Relaxed surfaces of MgPo (P63/mmc)

Miller indices refer to the conventional cell with roughly a = 4.3 Å, c = 7.0 Å. A slab's termination, or an adsorbate's site, needn't be the most stable one. Unless it was free, the lattice is the bulk crystal's, which may come from another functional.

A (10-12) slab (12 Mg and 12 Po atoms), relaxed in r2SCAN+rVV10:
24
Lattice="4.3317 0 0 0 10.2657 0 0 0 27.9757" pbc="T T F"
Po 2.166 0.145 7.071
Po 2.166 4.477 7.75
Mg 0 2.003 7.755
Mg 2.166 7.472 7.95
Po 0 7.805 9.808
Mg 0 4.739 9.876
Mg 2.166 10.102 10.027
Po 0 1.824 10.695
Po 2.166 5.032 12.207
Mg 0 7.022 12.8
Mg 2.166 2.051 12.863
Po 2.166 9.258 13.029
Po 0 2.347 14.947
Mg 0 9.554 15.113
Mg 2.166 4.583 15.175
Po 0 6.574 15.768
Po 2.166 9.781 17.281
Mg 0 1.503 17.949
Mg 2.166 6.866 18.099
Po 2.166 3.8 18.168
Mg 0 4.133 20.026
Po 0 7.128 20.226
Mg 2.166 9.602 20.221
Po 0 1.194 20.905

A (20-23) slab (28 Mg and 28 Po atoms), relaxed in r2SCAN+rVV10:
56
Lattice="8.6635 0 0 2.1659 17.973 0 0 0 24.5572" pbc="T T F"
Po 6.5 10.267 7.627
Po 6.496 14.588 7.612
Po 2.166 10.63 7.679
Po 2.162 14.763 7.837
Mg 4.535 12.368 8.114
Mg 8.461 12.373 8.129
Mg 2.157 17.488 8.059
Mg 2.172 7.938 9.001
Po 2.259 0.706 9.14
Mg 6.503 7.762 9.084
Po 6.385 0.682 9.162
Po 6.53 4.848 9.243
Po 2.15 4.945 9.24
Mg 4.311 2.819 9.595
Mg 8.664 2.596 9.706
Mg 4.489 15.402 9.694
Mg 8.498 15.415 9.694
Mg 6.498 10.646 10.606
Mg 2.161 10.765 10.623
Po 4.324 8.417 10.856
Po 8.681 8.431 10.854
Po 4.355 12.732 11.041
Po 8.635 12.739 11.063
Mg 4.317 5.418 11.415
Mg 8.685 5.419 11.411
Po 6.489 16.186 11.925
Po 2.173 16.21 12.042
Mg 2.166 0.383 12.279
Mg 6.498 0.383 12.279
Po 4.325 2.528 12.516
Po 8.672 2.552 12.632
Mg 2.18 13.32 13.142
Mg 6.476 13.319 13.146
Po 2.143 6.006 13.516
Po 6.526 6 13.494
Po 2.174 10.321 13.701
Po 6.48 10.307 13.703
Mg 4.337 7.973 13.934
Mg 8.663 8.093 13.951
Mg 2.009 3.336 14.863
Mg 6.663 3.323 14.863
Mg 6.497 16.142 14.851
Mg 2.186 15.919 14.962
Po 4.348 13.793 15.317
Po 8.631 13.89 15.314
Po 2.073 0.059 15.417
Po 6.61 0.083 15.396
Mg 8.658 10.976 15.473
Mg 4.325 10.8 15.556
Mg 1.962 6.37 16.443
Mg 6.7 6.366 16.428
Mg 4.341 1.25 16.498
Po 4.335 3.975 16.721
Po 8.665 4.15 16.946
Po 4.331 8.108 16.878
Po 8.661 8.471 16.93

A (11-24) slab (16 Mg and 16 Po atoms), relaxed in r2SCAN+rVV10:
32
Lattice="7.5028 0 0 0 11.1422 0 0 0 23.8539" pbc="T T F"
Po 1.094 5.035 6.983
Po 6.409 10.606 6.983
Mg 7.379 2.204 7.511
Mg 0.123 7.775 7.511
Po 4.871 3.292 8.402
Po 2.632 8.863 8.402
Mg 4.097 0.361 8.596
Mg 3.405 5.932 8.596
Mg 7.489 4.5 9.735
Mg 0.014 10.071 9.735
Po 1.379 1.611 9.89
Po 6.124 7.182 9.89
Mg 3.839 2.707 11.201
Mg 3.664 8.278 11.201
Po 2.485 5.479 11.332
Po 5.018 11.05 11.332
Po 6.236 3.852 12.522
Po 1.267 9.423 12.522
Mg 7.416 1.053 12.652
Mg 0.087 6.624 12.652
Po 2.372 2.149 13.963
Po 5.13 7.72 13.963
Mg 3.737 4.831 14.119
Mg 3.765 10.402 14.119
Mg 7.157 3.399 15.258
Mg 0.346 8.97 15.258
Po 6.383 0.468 15.452
Po 1.119 6.039 15.452
Mg 3.875 1.556 16.343
Mg 3.628 7.127 16.343
Po 4.845 4.296 16.871
Po 2.658 9.867 16.871

A (10-11) slab (20 Mg and 20 Po atoms), relaxed in r2SCAN+rVV10:
40
Lattice="8.2376 0 0 -2.2778 8.3586 0 0 0 30.856" pbc="T T F"
Mg 5.64 8.254 8.226
Po 4.41 3.414 8.329
Po 2.983 7.609 8.287
Po 0.252 2.49 9
Mg 2.016 4.897 8.988
Po -0.68 6.446 9.022
Mg 2.856 0.983 9.141
Mg 5.794 1.739 10.386
Mg 4.842 5.586 10.357
Po 2.184 5.076 11.905
Po 3.334 0.927 12.001
Mg -0.477 6.635 12.042
Mg 0.656 2.399 12.065
Po 5.114 8.117 12.257
Po 6.324 3.966 12.422
Mg 3.7 3.282 13.837
Mg 2.582 7.406 13.799
Po 1.027 2.531 15.127
Po -0.103 6.702 15.115
Mg 5.523 8.248 15.336
Mg 6.662 4.052 15.52
Po 5.197 1.41 15.729
Po 4.05 5.597 15.741
Mg 2.525 0.659 17.019
Mg 1.365 4.893 17.057
Po 5.86 8.334 18.434
Po 7.071 4.183 18.599
Mg 5.569 1.542 18.791
Mg 4.424 5.665 18.814
Po 2.891 3.014 18.855
Po 1.763 7.224 18.951
Mg 0.431 2.202 20.47
Mg -0.895 6.714 20.499
Mg 3.369 2.959 21.715
Po 4.627 5.853 21.834
Po 5.973 1.451 21.856
Mg 1.931 7.403 21.868
Po 1.814 0.527 22.527
Mg 6.544 4.045 22.63
Po 0.964 4.691 22.569

A (10-10) slab (8 Mg and 8 Po atoms), relaxed in r2SCAN+rVV10:
16
Lattice="4.3317 0 0 0 7.0067 0 0 0 28.0751" pbc="T T F"
Po 0 5.255 7.056
Mg 2.166 3.726 8.495
Mg 2.166 6.784 8.495
Po 0 1.752 9.513
Po 2.166 5.255 11.047
Mg 0 0.056 12.13
Mg 0 3.447 12.13
Po 2.166 1.752 13.402
Po 0 5.255 14.673
Mg 2.166 3.559 15.945
Mg 2.166 6.951 15.945
Po 0 1.752 17.028
Po 2.166 5.255 18.562
Mg 0 0.223 19.58
Mg 0 3.28 19.58
Po 2.166 1.752 21.02

A (11-20) slab (14 Mg and 14 Po atoms), relaxed in r2SCAN+rVV10:
28
Lattice="7.0067 0 0 0 7.5028 0 0 0 27.3152" pbc="T T F"
Po 5.255 2.236 6.801
Po 1.752 5.267 6.801
Mg 0 0 7.617
Mg 3.503 0 7.617
Mg 0 3.751 8.931
Mg 3.503 3.751 8.931
Po 1.752 1.392 9.454
Po 5.255 6.111 9.454
Po 5.255 2.481 11.424
Po 1.752 5.022 11.424
Mg 0 0 11.608
Mg 3.503 0 11.608
Po 1.752 1.286 13.658
Mg 0 3.751 13.658
Mg 3.503 3.751 13.658
Po 5.255 6.217 13.658
Mg 0 0 15.708
Mg 3.503 0 15.708
Po 5.255 2.481 15.892
Po 1.752 5.022 15.892
Po 1.752 1.392 17.861
Po 5.255 6.111 17.861
Mg 0 3.751 18.384
Mg 3.503 3.751 18.384
Mg 0 0 19.698
Mg 3.503 0 19.698
Po 5.255 2.236 20.514
Po 1.752 5.267 20.514

A (21-30) slab (16 Mg and 16 Po atoms), relaxed in r2SCAN+rVV10:
32
Lattice="7.0067 0 0 0 11.4607 0 0 0 25.1905" pbc="T T F"
Po 5.255 10.354 7.004
Po 1.752 5.985 7.779
Mg 3.504 8.304 8.176
Mg 7.006 8.304 8.176
Po 5.255 3.148 8.253
Mg 3.748 0.729 9.085
Mg 6.762 0.729 9.085
Po 1.752 10.031 9.686
Mg 0.003 4.811 10.129
Mg 3.501 4.811 10.129
Po 5.255 7.282 10.264
Po 1.752 2.438 10.672
Po 5.255 11.33 11.495
Mg 0.045 8.862 12.148
Mg 3.458 8.862 12.148
Po 1.752 6.487 12.44
Po 5.255 4.155 12.75
Mg 3.548 1.78 13.042
Mg 6.962 1.78 13.042
Po 1.752 10.772 13.696
Po 5.255 8.204 14.519
Po 1.752 3.36 14.926
Mg 3.506 5.831 15.061
Mg 7.004 5.831 15.061
Po 5.255 0.611 15.505
Mg 0.245 9.913 16.106
Mg 3.258 9.913 16.106
Po 1.752 7.494 16.938
Mg 0.001 2.338 17.014
Mg 3.503 2.338 17.014
Po 5.255 4.657 17.411
Po 1.752 0.288 18.187

A (20-21) slab (28 Mg and 28 Po atoms), relaxed in r2SCAN+rVV10:
56
Lattice="8.6635 0 0 2.1659 14.5068 0 0 0 27.0032" pbc="T T F"
Po 2.149 5.365 7.215
Po 6.532 5.409 7.23
Mg 4.355 3.594 8.12
Mg 10.818 14.461 8.195
Mg 8.658 3.455 8.33
Po 2.291 1.398 8.675
Po 6.378 1.42 8.733
Po 6.512 12.029 8.894
Mg 4.312 6.487 8.99
Mg 8.698 6.455 9.02
Po 2.17 11.828 8.98
Mg 4.51 10.231 10.073
Mg 8.501 10.226 10.092
Po 2.174 8.171 10.48
Po 6.495 8.044 10.564
Mg 4.502 13.459 10.597
Mg 8.494 13.459 10.642
Po 4.329 4.322 11.034
Po 8.67 4.376 11.126
Mg 2.142 2.28 11.612
Mg 6.517 2.296 11.716
Po 8.664 0.306 12.33
Po 4.322 0.371 12.445
Mg 2.196 5.816 12.536
Mg 6.469 5.75 12.616
Po 4.343 11.204 12.819
Po 8.652 11.202 12.828
Mg 2.161 9.187 13.459
Mg 6.503 9.178 13.544
Po 4.32 7.161 14.184
Po 8.675 7.163 14.175
Mg 2.195 12.615 14.387
Mg 6.467 12.549 14.467
Po 2.175 3.487 14.558
Po 6.497 3.552 14.673
Mg 8.644 1.562 15.287
Mg 4.355 1.578 15.392
Po 8.657 13.989 15.877
Po 4.335 14.043 15.969
Mg 4.161 4.906 16.406
Mg 8.833 4.906 16.361
Po 2.168 10.321 16.44
Po 6.489 10.194 16.523
Mg 4.154 8.134 16.93
Mg 8.826 8.139 16.911
Po 6.493 6.537 18.023
Mg 4.351 11.877 18.013
Mg 8.629 11.91 17.983
Po 2.152 6.335 18.109
Po 8.783 2.438 18.271
Po 4.207 2.46 18.329
Mg 6.503 0.403 18.673
Mg 6.509 3.904 18.808
Mg 2.143 0.264 18.883
Po 2.131 12.956 19.773
Po 6.514 13 19.788

A (11-22) slab (14 Mg and 14 Po atoms), relaxed in r2SCAN+rVV10:
28
Lattice="7.5028 0 0 0 8.2376 0 0 0 27.2156" pbc="T T F"
Po 2.589 1.408 7.89
Po 1.22 5.296 7.863
Mg 0.446 7.91 7.955
Mg 3.377 6.865 9.137
Mg 0.22 2.86 9.222
Po 5.008 4.454 9.769
Po 6.069 0.372 9.886
Mg 3.555 1.906 10.704
Mg 7.47 5.873 10.724
Po 2.439 7.48 11.824
Po 1.247 3.375 11.874
Mg 3.897 4.848 12.526
Mg 7.387 0.711 12.614
Po 4.963 2.192 13.608
Po 6.261 6.311 13.608
Mg 7.387 3.673 14.601
Mg 3.897 7.774 14.69
Po 1.247 1.009 15.341
Po 2.439 5.142 15.391
Mg 3.555 2.478 16.512
Mg 7.47 6.749 16.491
Po 6.069 4.012 17.33
Po 5.008 8.168 17.446
Mg 0.22 1.524 17.994
Mg 3.377 5.757 18.079
Po 2.589 2.976 19.326
Mg 0.446 4.712 19.26
Po 1.22 7.326 19.353

A (10-13) slab (28 Mg and 28 Po atoms), relaxed in r2SCAN+rVV10:
56
Lattice="8.6635 0 0 2.1659 13.2571 0 0 0 28.1989" pbc="T T F"
Mg 8.675 2.459 7.617
Po 2.23 4.137 7.878
Po 6.466 4.166 7.872
Po 2.174 9.789 8.117
Po 6.507 9.839 8.135
Mg 2.124 6.926 8.573
Mg 6.559 6.955 8.604
Mg 4.34 11.517 9.153
Mg 8.676 11.496 9.173
Po 8.671 0.404 9.533
Po 4.342 0.52 9.712
Mg 4.36 3.486 9.896
Mg 8.651 4.103 10.145
Po 4.331 6.79 10.465
Po 8.685 6.978 10.6
Mg 2.247 8.982 11.022
Mg 6.431 8.983 11.047
Mg 2.292 0.576 11.927
Mg 6.374 0.551 11.958
Po 4.326 10.82 12.027
Po 8.676 10.784 12.02
Po 2.178 3.576 12.178
Po 6.49 3.571 12.207
Mg 4.311 5.546 13.212
Mg 8.697 5.567 13.304
Po 6.488 7.538 13.97
Po 8.648 0.392 14.078
Po 2.181 7.533 14.121
Mg 2.166 10.591 14.099
Mg 6.498 10.591 14.099
Po 4.341 0.387 14.229
Mg 2.133 2.358 14.895
Mg 6.518 2.379 14.986
Po 8.651 4.349 16.021
Po 4.339 4.354 15.992
Mg 4.455 7.374 16.241
Po 4.319 10.398 16.179
Po 8.669 10.362 16.172
Mg 8.537 7.349 16.272
Mg 2.084 12.2 17.177
Mg 6.564 12.199 17.152
Po 2.145 0.947 17.599
Po 6.498 1.135 17.734
Mg 2.178 3.822 18.053
Mg 6.47 4.439 18.303
Po 6.488 7.405 18.487
Po 2.159 7.521 18.666
Mg 4.319 9.686 19.026
Mg 8.655 9.666 19.046
Mg 4.27 0.97 19.595
Mg 8.706 0.999 19.625
Po 6.488 11.343 20.064
Po 2.158 11.393 20.082
Po 4.363 3.759 20.327
Po 8.599 3.788 20.321
Mg 2.154 5.466 20.582
